Relaxed surfaces of GdMg2Au (Cmcm)

Miller indices refer to the conventional cell with roughly a = 4.4 Å, b = 10.4 Å, c = 8.2 Å. A slab's termination, or an adsorbate's site, needn't be the most stable one. Unless it was free, the lattice is the bulk crystal's, which may come from another functional.

A (010) slab with N added as an adsorbate (8 Au, 8 Gd, 16 Mg and 1 N atoms, net moment 0.1 μB), relaxed in RPBE with the first 18 atoms held:
33
Lattice="8.3249 0 0 0 8.8315 0 0 0 24.7398" pbc="T T F"
Gd 2.081 4.401 6.568
Gd 2.081 8.817 6.568
Mg 4.679 2.194 7.4
Mg 7.808 2.194 7.4
Mg 4.679 6.61 7.4
Mg 7.808 6.61 7.4
Au 6.244 4.404 8.277
Au 6.244 8.819 8.277
Au 2.081 2.195 8.567
Au 2.081 6.611 8.567
Mg 0.456 4.403 9.576
Mg 3.706 4.403 9.576
Mg 0.456 8.819 9.576
Mg 3.706 8.819 9.576
Gd 6.244 2.195 10.505
Gd 6.244 6.611 10.505
Gd 2.081 2.193 11.735
Gd 2.081 6.608 11.735
Mg 7.856 4.417 12.689
Mg 4.64 4.459 12.698
Mg 4.64 8.757 12.697
Mg 7.856 8.799 12.69
Au 6.195 2.192 13.424
Au 6.264 6.607 13.777
Au 2.08 4.407 13.942
Au 2.08 8.81 13.945
Mg 3.674 2.193 14.766
Mg 0.507 6.608 14.836
Mg 3.686 6.608 14.834
Mg 0.587 2.194 14.964
Gd 6.416 0.329 15.858
Gd 6.413 4.056 15.861
N 7.307 2.193 16.301

A (010) slab (8 Au, 8 Gd and 16 Mg atoms), relaxed in RPBE with the first 18 atoms held:
32
Lattice="8.3249 0 0 0 8.8315 0 0 0 24.7398" pbc="T T F"
Gd 2.081 4.401 6.568
Gd 2.081 8.817 6.568
Mg 4.679 2.194 7.4
Mg 7.808 2.194 7.4
Mg 4.679 6.61 7.4
Mg 7.808 6.61 7.4
Au 6.244 4.404 8.277
Au 6.244 8.819 8.277
Au 2.081 2.195 8.567
Au 2.081 6.611 8.567
Mg 0.456 4.403 9.576
Mg 3.706 4.403 9.576
Mg 0.456 8.819 9.576
Mg 3.706 8.819 9.576
Gd 6.244 2.195 10.505
Gd 6.244 6.611 10.505
Gd 2.081 2.193 11.735
Gd 2.081 6.608 11.735
Mg 4.616 4.403 12.662
Mg 7.868 4.4 12.662
Mg 4.616 8.814 12.662
Mg 7.867 8.817 12.663
Au 6.238 2.192 13.674
Au 6.242 6.608 13.671
Au 2.079 4.399 13.962
Au 2.078 8.818 13.956
Mg 0.505 2.192 14.836
Mg 3.647 2.192 14.835
Mg 0.514 6.612 14.843
Mg 3.641 6.613 14.846
Gd 6.24 4.408 15.67
Gd 6.239 8.813 15.672

A (010) slab with H added as an adsorbate (8 Au, 8 Gd, 1 H and 16 Mg atoms), relaxed in RPBE with the first 18 atoms held:
33
Lattice="8.3249 0 0 0 8.8315 0 0 0 24.7398" pbc="T T F"
Gd 2.081 4.401 6.568
Gd 2.081 8.817 6.568
Mg 4.679 2.194 7.4
Mg 7.808 2.194 7.4
Mg 4.679 6.61 7.4
Mg 7.808 6.61 7.4
Au 6.244 4.404 8.277
Au 6.244 8.819 8.277
Au 2.081 2.195 8.567
Au 2.081 6.611 8.567
Mg 0.456 4.403 9.576
Mg 3.706 4.403 9.576
Mg 0.456 8.819 9.576
Mg 3.706 8.819 9.576
Gd 6.244 2.195 10.505
Gd 6.244 6.611 10.505
Gd 2.081 2.193 11.735
Gd 2.081 6.608 11.735
Mg 4.635 0.007 12.677
Mg 7.895 0.027 12.672
Mg 4.635 4.378 12.677
Mg 7.894 4.358 12.672
Au 6.332 6.61 13.51
Au 6.245 2.192 13.783
Au 2.104 4.389 13.978
Au 2.105 8.827 13.977
Mg 3.622 6.61 14.844
Mg 0.494 2.193 14.86
Mg 3.664 2.194 14.859
Mg 0.516 6.61 14.859
Gd 6.137 4.614 15.684
Gd 6.133 8.606 15.686
H 4.961 6.607 16.36

A (010) slab with OH added as an adsorbate (8 Au, 8 Gd, 1 H, 16 Mg and 1 O atoms, net moment 0.2 μB), relaxed in RPBE with the first 18 atoms held:
34
Lattice="8.3249 0 0 0 8.8315 0 0 0 24.7398" pbc="T T F"
Gd 2.081 4.401 6.568
Gd 2.081 8.817 6.568
Mg 4.679 2.194 7.4
Mg 7.808 2.194 7.4
Mg 4.679 6.61 7.4
Mg 7.808 6.61 7.4
Au 6.244 4.404 8.277
Au 6.244 8.819 8.277
Au 2.081 2.195 8.567
Au 2.081 6.611 8.567
Mg 0.456 4.403 9.576
Mg 3.706 4.403 9.576
Mg 0.456 8.819 9.576
Mg 3.706 8.819 9.576
Gd 6.244 2.195 10.505
Gd 6.244 6.611 10.505
Gd 2.081 2.193 11.735
Gd 2.081 6.608 11.735
Mg 4.646 4.441 12.695
Mg 7.844 4.442 12.695
Mg 4.646 8.775 12.697
Mg 7.845 8.775 12.697
Au 6.249 2.192 13.608
Au 6.243 6.608 13.844
Au 2.083 8.787 13.95
Au 2.083 4.43 13.95
Mg 0.545 2.194 14.704
Mg 3.619 2.194 14.697
Mg 0.491 6.609 14.888
Mg 3.671 6.609 14.891
Gd 6.239 0.246 15.844
Gd 6.239 4.144 15.843
O 6.202 2.193 17.178
H 6.147 2.194 18.15

A (010) slab with OH added as an adsorbate (8 Au, 8 Gd, 1 H, 16 Mg and 1 O atoms, net moment 0.1 μB), relaxed in RPBE with the first 18 atoms held:
34
Lattice="8.3249 0 0 0 8.8315 0 0 0 24.7398" pbc="T T F"
Gd 2.081 4.401 6.568
Gd 2.081 8.817 6.568
Mg 4.679 2.194 7.4
Mg 7.808 2.194 7.4
Mg 4.679 6.61 7.4
Mg 7.808 6.61 7.4
Au 6.244 4.404 8.277
Au 6.244 8.819 8.277
Au 2.081 2.195 8.567
Au 2.081 6.611 8.567
Mg 0.456 4.403 9.576
Mg 3.706 4.403 9.576
Mg 0.456 8.819 9.576
Mg 3.706 8.819 9.576
Gd 6.244 2.195 10.505
Gd 6.244 6.611 10.505
Gd 2.081 2.193 11.735
Gd 2.081 6.608 11.735
Mg 4.635 4.417 12.679
Mg 7.88 4.441 12.676
Mg 4.634 8.802 12.679
Mg 7.881 8.777 12.678
Au 6.313 2.194 13.535
Au 6.244 6.61 13.787
Au 2.092 4.41 13.967
Au 2.097 8.808 13.968
Mg 0.504 2.191 14.826
Mg 3.614 2.198 14.819
Mg 0.49 6.613 14.869
Mg 3.655 6.609 14.854
Gd 6.112 0.193 15.721
Gd 6.117 4.197 15.724
O 4.931 2.203 16.579
H 4.428 2.204 17.415

A (010) slab (8 Au, 8 Gd and 16 Mg atoms), relaxed in r2SCAN:
32
Lattice="8.0387 0 0 0 8.8706 0 0 0 24.5386" pbc="T T F"
Gd 2.01 4.399 7.852
Gd 2.01 8.834 7.852
Mg 4.521 2.178 8.633
Mg 7.537 2.178 8.633
Mg 4.521 6.613 8.633
Mg 7.537 6.613 8.633
Au 6.029 4.401 9.474
Au 6.029 8.836 9.474
Au 2.01 2.186 9.767
Au 2.01 6.621 9.767
Mg 0.443 4.4 10.741
Mg 3.577 4.4 10.741
Mg 0.443 8.835 10.741
Mg 3.577 8.835 10.741
Gd 6.029 2.184 11.683
Gd 6.029 6.62 11.683
Gd 2.01 2.172 12.855
Gd 2.01 6.607 12.855
Mg 4.462 4.392 13.798
Mg 7.596 4.392 13.798
Mg 4.462 8.827 13.798
Mg 7.596 8.827 13.798
Au 6.029 2.171 14.772
Au 6.029 6.606 14.772
Au 2.01 4.391 15.065
Au 2.01 8.827 15.065
Mg 0.501 2.179 15.906
Mg 3.518 2.179 15.906
Mg 0.501 6.614 15.906
Mg 3.518 6.614 15.906
Gd 6.029 4.393 16.686
Gd 6.029 8.828 16.686

A (010) slab with H added as an adsorbate (8 Au, 8 Gd, 1 H and 16 Mg atoms, net moment 0.1 μB), relaxed in r2SCAN with the first 16 atoms held:
33
Lattice="8.0387 0 0 0 8.8706 0 0 0 24.5386" pbc="T T F"
Gd 2.01 4.399 6.602
Gd 2.01 8.834 6.602
Mg 4.521 2.178 7.383
Mg 7.537 2.178 7.383
Mg 4.521 6.613 7.383
Mg 7.537 6.613 7.383
Au 6.029 4.401 8.224
Au 6.029 8.836 8.224
Au 2.01 2.186 8.517
Au 2.01 6.621 8.517
Mg 0.443 4.4 9.491
Mg 3.577 4.4 9.491
Mg 0.443 8.835 9.491
Mg 3.577 8.835 9.491
Gd 6.029 2.184 10.433
Gd 6.029 6.62 10.433
Gd 1.966 2.174 11.644
Gd 2.008 6.608 11.621
Mg 4.47 4.415 12.561
Mg 7.618 4.445 12.577
Mg 4.472 8.805 12.56
Mg 7.613 8.774 12.575
Au 6.13 2.18 13.354
Au 6.023 6.604 13.64
Au 2.038 4.401 13.845
Au 2.032 8.814 13.842
Mg 0.498 2.181 14.703
Mg 3.496 2.172 14.664
Mg 0.472 6.613 14.694
Mg 3.535 6.616 14.688
Gd 5.919 0.189 15.468
Gd 5.9 4.166 15.477
H 4.782 2.171 16.154

A (010) slab with Cl added as an adsorbate (8 Au, 1 Cl, 8 Gd and 16 Mg atoms, net moment 0.3 μB), relaxed in r2SCAN with the first 16 atoms held:
33
Lattice="8.0387 0 0 0 8.8706 0 0 0 24.5386" pbc="T T F"
Gd 2.01 4.399 6.602
Gd 2.01 8.834 6.602
Mg 4.521 2.178 7.383
Mg 7.537 2.178 7.383
Mg 4.521 6.613 7.383
Mg 7.537 6.613 7.383
Au 6.029 4.401 8.224
Au 6.029 8.836 8.224
Au 2.01 2.186 8.517
Au 2.01 6.621 8.517
Mg 0.443 4.4 9.491
Mg 3.577 4.4 9.491
Mg 0.443 8.835 9.491
Mg 3.577 8.835 9.491
Gd 6.029 2.184 10.433
Gd 6.029 6.62 10.433
Gd 2.032 2.176 11.614
Gd 2.013 6.607 11.621
Mg 4.459 4.416 12.561
Mg 7.58 4.396 12.571
Mg 4.459 8.802 12.561
Mg 7.583 8.821 12.571
Au 5.986 2.171 13.457
Au 6.026 6.607 13.603
Au 1.995 4.398 13.814
Au 2 8.819 13.816
Mg 0.519 2.177 14.611
Mg 3.523 2.178 14.611
Mg 0.487 6.616 14.657
Mg 3.533 6.611 14.682
Gd 6.089 0.085 15.51
Gd 6.098 4.266 15.511
Cl 7.26 2.169 17.005

A (010) slab with Cl added as an adsorbate (8 Au, 1 Cl, 8 Gd and 16 Mg atoms, net moment 0.3 μB), relaxed in r2SCAN with the first 16 atoms held:
33
Lattice="8.0387 0 0 0 8.8706 0 0 0 24.5386" pbc="T T F"
Gd 2.01 4.399 6.602
Gd 2.01 8.834 6.602
Mg 4.521 2.178 7.383
Mg 7.537 2.178 7.383
Mg 4.521 6.613 7.383
Mg 7.537 6.613 7.383
Au 6.029 4.401 8.224
Au 6.029 8.836 8.224
Au 2.01 2.186 8.517
Au 2.01 6.621 8.517
Mg 0.443 4.4 9.491
Mg 3.577 4.4 9.491
Mg 0.443 8.835 9.491
Mg 3.577 8.835 9.491
Gd 6.029 2.184 10.433
Gd 6.029 6.62 10.433
Gd 2.01 2.172 11.631
Gd 2.011 6.609 11.575
Mg 4.48 4.37 12.575
Mg 7.578 4.37 12.576
Mg 4.482 8.849 12.574
Mg 7.575 8.849 12.575
Au 6.027 6.604 13.501
Au 6.029 2.171 13.639
Au 2.01 4.376 13.802
Au 2.009 8.846 13.799
Mg 0.52 6.616 14.525
Mg 3.499 6.617 14.528
Mg 0.482 2.18 14.684
Mg 3.537 2.179 14.685
Gd 6.03 4.548 15.582
Gd 6.031 8.673 15.582
Cl 6.061 6.607 17.414
